Relaxed structures from a DFT study of a neutral N atom on Si's site in clean Si(001)-2×1

They can include metastable forms and reference structures, such as a clean host or a free molecule. Learned potentials proposed many of the starting structures, and made any amorphous part.

A slab (H32NSi223, net moment 1 μB), relaxed in r2SCAN+rVV10 with the first 64 atoms held:
256
Lattice="15.3748 0 0 0 15.3748 0 0 0 32.5" pbc="T T F"
H 1.133 1.922 6
H 2.711 1.922 6
H 4.977 1.922 6
H 6.554 1.922 6
H 8.82 1.922 6
H 10.398 1.922 6
H 12.664 1.922 6
H 14.242 1.922 6
H 1.133 5.766 6
H 2.711 5.766 6
H 4.977 5.766 6
H 6.554 5.766 6
H 8.82 5.766 6
H 10.398 5.766 6
H 12.664 5.766 6
H 14.242 5.766 6
H 1.133 9.609 6
H 2.711 9.609 6
H 4.977 9.609 6
H 6.554 9.609 6
H 8.82 9.609 6
H 10.398 9.609 6
H 12.664 9.609 6
H 14.242 9.609 6
H 1.133 13.453 6
H 2.711 13.453 6
H 4.977 13.453 6
H 6.554 13.453 6
H 8.82 13.453 6
H 10.398 13.453 6
H 12.664 13.453 6
H 14.242 13.453 6
Si 0 1.922 6.968
Si 3.844 1.922 6.968
Si 7.687 1.922 6.968
Si 11.531 1.922 6.968
Si 0 5.766 6.968
Si 3.844 5.766 6.968
Si 7.687 5.766 6.968
Si 11.531 5.766 6.968
Si 0 9.609 6.968
Si 3.844 9.609 6.968
Si 7.687 9.609 6.968
Si 11.531 9.609 6.968
Si 0 13.453 6.968
Si 3.844 13.453 6.968
Si 7.687 13.453 6.968
Si 11.531 13.453 6.968
Si 0 0 8.327
Si 3.844 0 8.327
Si 7.687 0 8.327
Si 11.531 0 8.327
Si 0 3.844 8.327
Si 3.844 3.844 8.327
Si 7.687 3.844 8.327
Si 11.531 3.844 8.327
Si 0 7.687 8.327
Si 3.844 7.687 8.327
Si 7.687 7.687 8.327
Si 11.531 7.687 8.327
Si 0 11.531 8.327
Si 3.844 11.531 8.327
Si 7.687 11.531 8.327
Si 11.531 11.531 8.327
Si 1.922 0 9.678
Si 5.765 0 9.687
Si 9.61 0 9.68
Si 13.453 0 9.687
Si 1.922 3.843 9.68
Si 5.765 3.843 9.689
Si 9.609 3.843 9.681
Si 13.453 3.843 9.689
Si 1.922 7.687 9.681
Si 5.765 7.687 9.689
Si 9.61 7.687 9.681
Si 13.453 7.687 9.689
Si 1.922 11.531 9.68
Si 5.765 11.532 9.689
Si 9.609 11.532 9.681
Si 13.453 11.532 9.689
Si 1.922 1.92 11.033
Si 5.764 1.92 11.05
Si 9.609 1.92 11.036
Si 1.921 5.765 11.035
Si 9.609 5.765 11.036
Si 1.922 9.61 11.035
Si 9.609 9.61 11.036
Si 1.922 13.455 11.033
Si 5.765 13.454 11.05
Si 9.609 13.454 11.035
Si 13.454 1.919 11.05
Si 5.764 5.765 11.051
Si 13.454 5.765 11.05
Si 5.764 9.61 11.05
Si 13.454 9.61 11.05
Si 13.454 13.456 11.05
Si 0.012 1.916 12.4
Si 3.833 1.919 12.401
Si 7.695 1.919 12.401
Si 11.523 1.92 12.401
Si 0.009 5.763 12.403
Si 3.833 5.764 12.402
Si 7.695 5.764 12.402
Si 11.523 5.764 12.401
Si 0.009 9.611 12.402
Si 3.834 9.611 12.402
Si 7.695 9.61 12.401
Si 11.523 9.611 12.401
Si 0.012 13.458 12.4
Si 3.833 13.456 12.401
Si 7.695 13.456 12.401
Si 11.523 13.456 12.401
Si 0.018 0 13.769
Si 3.824 0 13.765
Si 7.695 0 13.765
Si 11.515 0 13.763
Si 0.018 3.836 13.757
Si 3.831 3.84 13.759
Si 7.703 3.84 13.758
Si 11.523 3.84 13.759
Si 0.011 7.687 13.76
Si 3.825 7.688 13.76
Si 7.695 7.687 13.759
Si 11.515 7.688 13.758
Si 0.019 11.538 13.757
Si 3.831 11.536 13.759
Si 7.703 11.534 13.758
Si 11.523 11.535 13.759
Si 5.757 0 15.096
Si 13.453 0 15.093
Si 1.924 3.835 15.148
Si 5.767 3.837 15.087
Si 9.613 3.837 15.142
Si 13.461 3.834 15.088
Si 1.917 7.687 15.15
Si 5.758 7.687 15.09
Si 9.605 7.687 15.143
Si 13.449 7.687 15.089
Si 1.924 11.539 15.148
Si 5.767 11.538 15.087
Si 9.613 11.537 15.142
Si 13.462 11.541 15.088
Si 1.924 0 15.166
Si 9.605 0 15.15
Si 5.762 1.921 16.445
Si 13.456 1.916 16.445
Si 5.76 5.758 16.43
Si 13.459 5.758 16.427
Si 5.759 9.616 16.43
Si 13.459 9.617 16.427
Si 5.762 13.454 16.445
Si 13.456 13.458 16.445
Si 1.928 1.925 16.539
Si 9.608 1.921 16.522
Si 1.917 5.757 16.513
Si 9.608 5.76 16.506
Si 1.917 9.617 16.513
Si 9.608 9.614 16.506
Si 1.928 13.45 16.539
Si 9.608 13.454 16.522
Si 7.643 1.918 17.841
Si 11.573 1.911 17.842
Si 11.577 5.749 17.815
Si 3.878 5.754 17.828
Si 7.643 5.757 17.82
Si 15.332 5.761 17.837
Si 3.878 9.62 17.828
Si 7.643 9.619 17.82
Si 11.577 9.624 17.815
Si 15.333 9.614 17.837
Si 7.643 13.457 17.841
Si 11.573 13.462 17.841
Si 3.895 1.931 17.864
Si 15.332 1.921 17.852
Si 3.895 13.444 17.864
Si 15.333 13.455 17.851
Si 11.633 7.687 19.136
Si 3.934 0 19.214
Si 7.65 0 19.208
Si 11.599 -0.001 19.219
Si 15.332 0 19.217
Si 7.603 3.843 19.194
Si 11.571 3.835 19.191
Si 15.289 3.847 19.207
Si 3.898 3.86 19.228
Si 3.904 7.687 19.158
Si 7.639 7.688 19.154
Si 15.343 7.688 19.19
Si 3.898 11.514 19.228
Si 7.603 11.532 19.194
Si 11.572 11.539 19.191
Si 15.289 11.529 19.207
Si 9.653 7.687 20.333
Si 1.952 0 20.442
Si 1.894 3.847 20.44
Si 9.582 3.804 20.419
Si 1.952 7.687 20.429
Si 1.894 11.528 20.44
Si 9.582 11.57 20.419
Si 9.622 0 20.466
Si 5.764 7.688 20.613
Si 13.473 7.688 20.645
Si 5.803 0 20.695
Si 13.469 0 20.695
Si 13.415 3.847 20.685
Si 5.769 3.876 20.715
Si 5.769 11.499 20.714
Si 13.415 11.528 20.685
Si 9.601 5.766 21.644
Si 9.602 9.608 21.644
Si 1.918 1.924 21.772
Si 9.59 1.921 21.804
Si 1.923 5.77 21.771
Si 1.923 9.605 21.77
Si 1.918 13.451 21.773
Si 9.59 13.454 21.804
Si 5.77 1.935 22.094
Si 13.436 1.928 22.099
Si 5.798 5.844 22.094
Si 13.444 5.792 22.069
Si 5.798 9.531 22.093
Si 13.443 9.584 22.068
Si 5.771 13.44 22.094
Si 13.436 13.448 22.1
Si 11.355 5.82 23.234
Si 7.915 6.039 23.221
Si 7.915 9.336 23.221
Si 11.355 9.556 23.234
Si 3.73 1.821 23.317
Si 11.399 1.818 23.348
Si 0.108 2.031 23.32
Si 0.103 5.664 23.313
Si 3.742 5.892 23.317
Si 3.742 9.484 23.316
Si 0.104 9.709 23.312
Si 0.108 13.342 23.32
Si 3.73 13.556 23.317
Si 11.399 13.557 23.348
Si 7.784 2.095 23.355
Si 7.784 13.278 23.355
N 8.477 7.687 23.776
Si 10.489 3.842 24.047
Si 2.861 3.858 24.047
Si 2.861 11.519 24.047
Si 10.488 11.534 24.047
Si 0.989 -0.001 24.055
Si 8.64 -0.001 24.105
Si 0.986 7.686 24.056
Si 10.22 7.688 24.201
Si 8.292 4.076 24.644
Si 8.291 11.298 24.646
Si 3.211 0.001 24.77
Si 10.865 0 24.775
Si 0.636 3.851 24.768
Si 3.201 7.688 24.785
Si 0.637 11.521 24.767

A slab (H32NSi223, net moment 1 μB), relaxed in r2SCAN+rVV10 with the first 64 atoms held:
256
Lattice="15.3748 0 0 0 15.3748 0 0 0 32.5" pbc="T T F"
H 1.133 1.922 6
H 2.711 1.922 6
H 4.977 1.922 6
H 6.554 1.922 6
H 8.82 1.922 6
H 10.398 1.922 6
H 12.664 1.922 6
H 14.242 1.922 6
H 1.133 5.766 6
H 2.711 5.766 6
H 4.977 5.766 6
H 6.554 5.766 6
H 8.82 5.766 6
H 10.398 5.766 6
H 12.664 5.766 6
H 14.242 5.766 6
H 1.133 9.609 6
H 2.711 9.609 6
H 4.977 9.609 6
H 6.554 9.609 6
H 8.82 9.609 6
H 10.398 9.609 6
H 12.664 9.609 6
H 14.242 9.609 6
H 1.133 13.453 6
H 2.711 13.453 6
H 4.977 13.453 6
H 6.554 13.453 6
H 8.82 13.453 6
H 10.398 13.453 6
H 12.664 13.453 6
H 14.242 13.453 6
Si 0 1.922 6.968
Si 3.844 1.922 6.968
Si 7.687 1.922 6.968
Si 11.531 1.922 6.968
Si 0 5.766 6.968
Si 3.844 5.766 6.968
Si 7.687 5.766 6.968
Si 11.531 5.766 6.968
Si 0 9.609 6.968
Si 3.844 9.609 6.968
Si 7.687 9.609 6.968
Si 11.531 9.609 6.968
Si 0 13.453 6.968
Si 3.844 13.453 6.968
Si 7.687 13.453 6.968
Si 11.531 13.453 6.968
Si 0 0 8.327
Si 3.844 0 8.327
Si 7.687 0 8.327
Si 11.531 0 8.327
Si 0 3.844 8.327
Si 3.844 3.844 8.327
Si 7.687 3.844 8.327
Si 11.531 3.844 8.327
Si 0 7.687 8.327
Si 3.844 7.687 8.327
Si 7.687 7.687 8.327
Si 11.531 7.687 8.327
Si 0 11.531 8.327
Si 3.844 11.531 8.327
Si 7.687 11.531 8.327
Si 11.531 11.531 8.327
Si 1.922 0 9.679
Si 5.765 0 9.688
Si 9.609 0 9.68
Si 13.453 0 9.687
Si 1.922 3.844 9.68
Si 5.765 3.843 9.689
Si 9.61 3.843 9.681
Si 13.454 3.843 9.689
Si 1.921 7.687 9.68
Si 5.765 7.687 9.689
Si 9.609 7.687 9.681
Si 13.453 7.687 9.689
Si 1.922 11.531 9.68
Si 5.765 11.532 9.689
Si 9.61 11.532 9.681
Si 13.454 11.532 9.689
Si 1.922 1.921 11.033
Si 9.609 1.921 11.036
Si 1.921 5.765 11.035
Si 9.61 5.765 11.036
Si 13.454 5.765 11.05
Si 1.921 9.61 11.035
Si 9.61 9.61 11.036
Si 13.454 9.61 11.05
Si 1.922 13.454 11.033
Si 9.61 13.454 11.036
Si 5.764 1.92 11.051
Si 13.454 1.92 11.05
Si 5.765 5.765 11.05
Si 5.765 9.61 11.05
Si 5.764 13.454 11.051
Si 13.454 13.455 11.05
Si 0.011 1.918 12.401
Si 3.832 1.92 12.401
Si 7.695 1.92 12.401
Si 11.524 1.919 12.401
Si 0.009 5.763 12.402
Si 3.833 5.765 12.401
Si 7.696 5.764 12.401
Si 11.524 5.765 12.401
Si 0.009 9.611 12.402
Si 3.833 9.611 12.401
Si 7.696 9.611 12.401
Si 11.524 9.611 12.401
Si 0.011 13.456 12.401
Si 3.832 13.455 12.401
Si 7.695 13.455 12.401
Si 11.524 13.456 12.401
Si 0.024 0 13.767
Si 3.827 0 13.763
Si 7.703 0 13.763
Si 11.524 0 13.764
Si 0.011 3.838 13.759
Si 3.824 3.841 13.759
Si 7.696 3.841 13.76
Si 11.516 3.841 13.758
Si 0.017 7.687 13.759
Si 3.83 7.688 13.758
Si 7.704 7.687 13.757
Si 11.524 7.688 13.759
Si 0.011 11.536 13.759
Si 3.824 11.534 13.759
Si 7.696 11.534 13.76
Si 11.516 11.534 13.758
Si 5.764 0 15.09
Si 9.614 0 15.15
Si 13.463 0 15.094
Si 1.916 3.838 15.149
Si 5.757 3.838 15.089
Si 9.607 3.838 15.143
Si 13.451 3.837 15.09
Si 1.924 7.687 15.149
Si 5.767 7.688 15.084
Si 9.615 7.687 15.142
Si 13.46 7.687 15.091
Si 1.916 11.537 15.149
Si 5.757 11.537 15.089
Si 9.607 11.536 15.143
Si 13.451 11.538 15.09
Si 1.928 0 15.166
Si 5.759 1.918 16.44
Si 13.457 1.918 16.445
Si 5.759 5.764 16.428
Si 13.459 5.759 16.433
Si 5.759 9.611 16.428
Si 13.459 9.615 16.432
Si 5.759 13.457 16.44
Si 13.457 13.456 16.445
Si 1.925 1.927 16.537
Si 9.611 1.921 16.522
Si 1.915 5.761 16.515
Si 9.613 5.761 16.507
Si 1.915 9.614 16.515
Si 9.613 9.613 16.507
Si 1.925 13.448 16.537
Si 9.611 13.453 16.522
Si 7.641 1.913 17.833
Si 11.576 1.912 17.842
Si 3.879 5.76 17.828
Si 7.645 5.76 17.815
Si 11.578 5.754 17.823
Si 15.332 5.762 17.843
Si 3.879 9.614 17.828
Si 7.645 9.616 17.815
Si 11.578 9.62 17.823
Si 15.332 9.613 17.843
Si 7.641 13.463 17.833
Si 11.576 13.461 17.842
Si 3.892 1.927 17.859
Si 15.332 1.927 17.854
Si 3.892 13.447 17.859
Si 15.332 13.448 17.855
Si 3.887 0 19.216
Si 7.612 0 19.207
Si 11.56 -0.001 19.218
Si 15.289 0 19.208
Si 7.64 3.841 19.177
Si 11.624 3.837 19.192
Si 3.94 3.86 19.215
Si 15.332 3.851 19.219
Si 3.855 7.687 19.171
Si 7.604 7.688 19.156
Si 11.587 7.687 19.158
Si 15.285 7.688 19.196
Si 3.94 11.514 19.215
Si 7.64 11.534 19.177
Si 11.624 11.537 19.192
Si 15.332 11.524 19.219
Si 1.892 0.001 20.44
Si 1.956 3.848 20.441
Si 9.629 3.789 20.391
Si 1.884 7.688 20.433
Si 9.595 7.687 20.361
Si 1.956 11.527 20.441
Si 9.63 11.585 20.391
Si 9.576 0 20.468
Si 5.721 7.687 20.615
Si 5.751 0 20.69
Si 13.423 0 20.689
Si 5.82 3.871 20.697
Si 13.47 3.854 20.703
Si 13.416 7.687 20.67
Si 5.82 11.504 20.697
Si 13.47 11.521 20.704
Si 9.631 5.73 21.639
Si 9.632 9.643 21.64
Si 1.923 1.924 21.772
Si 9.596 1.925 21.789
Si 1.922 5.77 21.773
Si 1.923 9.606 21.774
Si 9.596 13.449 21.789
Si 1.923 13.452 21.772
Si 5.777 1.939 22.083
Si 13.445 1.922 22.097
Si 5.792 5.834 22.081
Si 13.422 5.793 22.105
Si 5.792 9.54 22.081
Si 13.423 9.581 22.106
Si 5.777 13.436 22.083
Si 13.445 13.452 22.096
Si 7.906 6.079 23.201
Si 7.906 9.295 23.2
Si 0.115 1.815 23.324
Si 7.799 1.91 23.33
Si 3.74 2.037 23.31
Si 11.403 2.032 23.323
Si 3.746 5.674 23.314
Si 11.326 5.689 23.277
Si 0.106 5.878 23.325
Si 0.105 9.494 23.326
Si 3.747 9.701 23.315
Si 11.327 9.685 23.278
Si 3.74 13.339 23.31
Si 11.403 13.345 23.322
Si 7.799 13.463 23.33
Si 0.116 13.557 23.323
N 8.533 7.687 23.775
Si 2.876 0.001 24.049
Si 10.518 0.001 24.045
Si 1 3.848 24.049
Si 10.316 7.687 23.997
Si 1 11.524 24.049
Si 8.662 4.003 24.105
Si 2.849 7.688 24.06
Si 8.661 11.371 24.105
Si 8.308 0 24.715
Si 10.883 3.879 24.737
Si 10.883 11.497 24.735
Si 3.225 3.852 24.767
Si 0.634 7.686 24.789
Si 3.225 11.523 24.766
Si 0.658 15.373 24.772

A slab (H32NSi223, net moment 1 μB), relaxed in r2SCAN+rVV10 with the first 64 atoms held:
256
Lattice="15.3748 0 0 0 15.3748 0 0 0 32.5" pbc="T T F"
H 1.133 1.922 6
H 2.711 1.922 6
H 4.977 1.922 6
H 6.554 1.922 6
H 8.82 1.922 6
H 10.398 1.922 6
H 12.664 1.922 6
H 14.242 1.922 6
H 1.133 5.766 6
H 2.711 5.766 6
H 4.977 5.766 6
H 6.554 5.766 6
H 8.82 5.766 6
H 10.398 5.766 6
H 12.664 5.766 6
H 14.242 5.766 6
H 1.133 9.609 6
H 2.711 9.609 6
H 4.977 9.609 6
H 6.554 9.609 6
H 8.82 9.609 6
H 10.398 9.609 6
H 12.664 9.609 6
H 14.242 9.609 6
H 1.133 13.453 6
H 2.711 13.453 6
H 4.977 13.453 6
H 6.554 13.453 6
H 8.82 13.453 6
H 10.398 13.453 6
H 12.664 13.453 6
H 14.242 13.453 6
Si 0 1.922 6.968
Si 3.844 1.922 6.968
Si 7.687 1.922 6.968
Si 11.531 1.922 6.968
Si 0 5.766 6.968
Si 3.844 5.766 6.968
Si 7.687 5.766 6.968
Si 11.531 5.766 6.968
Si 0 9.609 6.968
Si 3.844 9.609 6.968
Si 7.687 9.609 6.968
Si 11.531 9.609 6.968
Si 0 13.453 6.968
Si 3.844 13.453 6.968
Si 7.687 13.453 6.968
Si 11.531 13.453 6.968
Si 0 0 8.327
Si 3.844 0 8.327
Si 7.687 0 8.327
Si 11.531 0 8.327
Si 0 3.844 8.327
Si 3.844 3.844 8.327
Si 7.687 3.844 8.327
Si 11.531 3.844 8.327
Si 0 7.687 8.327
Si 3.844 7.687 8.327
Si 7.687 7.687 8.327
Si 11.531 7.687 8.327
Si 0 11.531 8.327
Si 3.844 11.531 8.327
Si 7.687 11.531 8.327
Si 11.531 11.531 8.327
Si 1.92 -0.001 9.682
Si 5.765 -0.001 9.688
Si 9.61 -0.001 9.681
Si 13.454 -0.001 9.689
Si 1.921 3.845 9.681
Si 5.766 3.844 9.688
Si 9.61 3.844 9.68
Si 13.454 3.844 9.688
Si 1.92 7.688 9.681
Si 5.765 7.688 9.688
Si 9.609 7.688 9.68
Si 13.453 7.687 9.687
Si 1.921 11.531 9.68
Si 5.765 11.531 9.688
Si 9.61 11.531 9.68
Si 13.454 11.53 9.687
Si 1.919 1.923 11.036
Si 5.765 1.922 11.049
Si 9.611 1.922 11.034
Si 13.455 1.922 11.048
Si 1.919 5.767 11.037
Si 5.765 5.767 11.05
Si 9.611 5.766 11.036
Si 13.455 5.766 11.05
Si 1.919 9.61 11.036
Si 5.765 9.61 11.05
Si 9.611 9.61 11.035
Si 13.453 9.609 11.048
Si 13.457 13.45 11.05
Si 1.916 13.451 11.037
Si 9.612 13.451 11.037
Si 5.765 13.452 11.05
Si 0.007 1.923 12.405
Si 3.833 1.923 12.399
Si 7.697 1.921 12.398
Si 11.526 1.923 12.399
Si 0.007 5.768 12.406
Si 3.834 5.769 12.4
Si 7.697 5.766 12.4
Si 11.526 5.768 12.401
Si 0.005 9.609 12.404
Si 3.833 9.611 12.399
Si 7.697 9.61 12.399
Si 11.525 9.61 12.4
Si 0.006 13.445 12.412
Si 7.697 13.449 12.4
Si 3.831 13.452 12.398
Si 11.53 13.451 12.4
Si 0.012 -0.001 13.762
Si 3.829 0 13.755
Si 11.53 0 13.756
Si 0.007 3.846 13.766
Si 3.824 3.846 13.755
Si 7.699 3.843 13.757
Si 11.519 3.845 13.757
Si 0.015 7.691 13.766
Si 3.833 7.691 13.76
Si 7.708 7.69 13.757
Si 11.527 7.69 13.761
Si 0.003 11.52 13.778
Si 3.82 11.532 13.758
Si 7.698 11.528 13.762
Si 11.521 11.53 13.76
Si 7.707 15.372 13.754
Si 13.457 0.005 15.103
Si 1.918 3.846 15.148
Si 5.759 3.845 15.082
Si 9.61 3.845 15.14
Si 13.445 3.85 15.101
Si 1.926 7.691 15.15
Si 5.772 7.693 15.086
Si 9.618 7.692 15.143
Si 13.458 7.695 15.102
Si 5.754 11.53 15.084
Si 9.613 11.532 15.142
Si 13.44 11.524 15.115
Si 1.921 15.371 15.144
Si 5.768 15.37 15.077
Si 9.622 15.369 15.135
Si 1.917 11.516 15.157
Si 5.759 1.917 16.418
Si 5.77 5.769 16.426
Si 13.453 5.775 16.449
Si 5.762 9.614 16.436
Si 5.762 13.451 16.428
Si 1.914 1.92 16.512
Si 9.62 1.916 16.498
Si 13.453 1.931 16.454
Si 1.924 5.77 16.517
Si 9.617 5.768 16.508
Si 1.937 9.596 16.543
Si 9.622 9.614 16.515
Si 13.446 9.602 16.475
Si 1.908 13.447 16.511
Si 9.615 13.453 16.512
Si 13.442 13.457 16.452
Si 3.879 1.902 17.818
Si 7.652 1.906 17.793
Si 11.565 1.929 17.846
Si 3.893 5.765 17.828
Si 7.654 5.77 17.818
Si 11.568 5.78 17.845
Si 15.339 5.773 17.841
Si 7.653 9.636 17.812
Si 3.873 13.428 17.815
Si 7.649 13.451 17.818
Si 15.325 13.46 17.843
Si 15.337 1.936 17.853
Si 3.908 9.575 17.872
Si 11.557 9.602 17.879
Si 15.344 9.609 17.858
Si 11.561 13.464 17.857
Si 7.666 3.822 19.139
Si 7.617 7.715 19.149
Si 11.542 0.019 19.22
Si 15.267 0.01 19.203
Si 3.919 3.833 19.156
Si 11.619 3.86 19.197
Si 15.349 3.864 19.216
Si 3.934 7.641 19.249
Si 15.314 7.682 19.214
Si 3.936 11.521 19.194
Si 7.663 11.544 19.191
Si 11.609 11.542 19.22
Si 15.342 11.542 19.207
Si 3.846 15.345 19.164
Si 7.588 15.372 19.165
Si 11.542 7.672 19.251
Si 9.536 0.046 20.437
Si 1.976 3.848 20.435
Si 9.63 3.899 20.408
Si 1.962 11.526 20.43
Si 1.873 15.358 20.423
Si 1.925 7.657 20.451
Si 9.521 7.732 20.471
Si 9.632 11.581 20.457
Si 5.803 3.792 20.586
Si 5.704 15.316 20.614
Si 13.404 0.033 20.697
Si 13.479 3.869 20.68
Si 5.846 7.633 20.713
Si 13.437 7.699 20.681
Si 5.81 11.513 20.664
Si 13.487 11.553 20.688
Si 1.899 1.911 21.74
Si 9.549 1.99 21.763
Si 2.043 5.747 21.809
Si 9.41 5.8 21.776
Si 1.959 9.598 21.752
Si 9.615 9.663 21.791
Si 1.917 13.444 21.772
Si 9.582 13.514 21.785
Si 5.696 1.866 21.967
Si 6.138 5.628 22.03
Si 13.416 1.968 22.104
Si 13.434 5.788 22.082
Si 5.816 9.596 22.072
Si 13.483 9.623 22.08
Si 5.762 13.435 22.068
Si 13.444 13.483 22.092
N 7.852 5.337 22.672
Si 0.108 1.839 23.308
Si 7.655 1.816 23.255
Si 3.715 1.99 23.264
Si 11.342 2.119 23.317
Si 3.985 5.615 23.327
Si 11.307 5.768 23.257
Si 0.151 5.871 23.32
Si 0.159 9.497 23.3
Si 7.825 9.548 23.344
Si 3.774 9.689 23.282
Si 11.443 9.764 23.292
Si 3.736 13.317 23.314
Si 11.401 13.425 23.325
Si 0.108 13.565 23.33
Si 7.775 13.615 23.335
Si 8.458 3.954 23.585
Si 10.489 0.081 24.043
Si 1.044 3.855 24.041
Si 2.986 7.619 24.017
Si 1.019 11.534 24.041
Si 8.703 11.588 24.033
Si 2.847 15.344 24.038
Si 10.543 7.784 24.114
Si 10.568 3.985 24.644
Si 3.283 3.81 24.737
Si 0.752 7.678 24.745
Si 10.913 11.583 24.746
Si 0.629 0.017 24.766
Si 8.265 0.085 24.774
Si 8.306 7.683 24.767
Si 3.242 11.495 24.761
